Relaxed crystal structures

LiCuF4 (P21/c), relaxed in r2SCAN:
{"group": "P2_1/c", "cell": {"a": 5.559, "b": 4.73, "c": 5.782, "beta": 119.77}, "sites": [["Li", "2a", 0, 0, 0], ["Cu", "2d", 0.5, 0, 0.5], ["F", "4e", 0.1828, 0.1892, 0.3624], ["F", "4e", 0.3466, 0.707, 0.7055]]}

LiAuF4 (P21/c), relaxed in r2SCAN:
{"group": "P2_1/c", "cell": {"a": 6.447, "b": 4.672, "c": 6.812, "beta": 126.34}, "sites": [["Li", "2a", 0, 0, 0], ["Au", "2d", 0.5, 0, 0.5], ["F", "4e", 0.1834, 0.2182, 0.3505], ["F", "4e", 0.3035, 0.7178, 0.7001]]}

LiAuF4 (P42/m), relaxed in r2SCAN:
{"group": "P4_2/m", "cell": {"a": 4.097, "c": 10.366}, "sites": [["Li", "2e", 0, 0, 0.25], ["Au", "2c", 0, 0.5, 0], ["F", "8k", 0.2273, 0.2579, 0.1319]]}

NaAuF4 (P42/m), relaxed in r2SCAN:
{"group": "P4_2/m", "cell": {"a": 4.188, "c": 11.887}, "sites": [["Na", "2e", 0, 0, 0.25], ["Au", "2c", 0, 0.5, 0], ["F", "8k", 0.2327, 0.2767, 0.1157]]}

RbAuF4 (P4/mbm), relaxed in r2SCAN:
{"group": "P4/mbm", "cell": {"a": 6.125, "c": 6.053}, "sites": [["Rb", "2b", 0, 0, 0.5], ["Au", "2d", 0, 0.5, 0], ["F", "8k", 0.1586, 0.6586, 0.2244]]}

KAuF4 (C2/m), relaxed in r2SCAN:
{"group": "C2/m", "cell": {"a": 6.302, "b": 6.082, "c": 5.68, "beta": 102.97}, "sites": [["K", "2a", 0, 0, 0], ["Au", "2d", 0, 0.5, 0.5], ["F", "8j", 0.1539, 0.2799, 0.7187]]}

RbAuF4 (C2/m), relaxed in r2SCAN:
{"group": "C2/m", "cell": {"a": 6.556, "b": 6.383, "c": 5.84, "beta": 102.45}, "sites": [["Rb", "2a", 0, 0, 0], ["Au", "2d", 0, 0.5, 0.5], ["F", "8j", 0.1462, 0.2893, 0.7104]]}
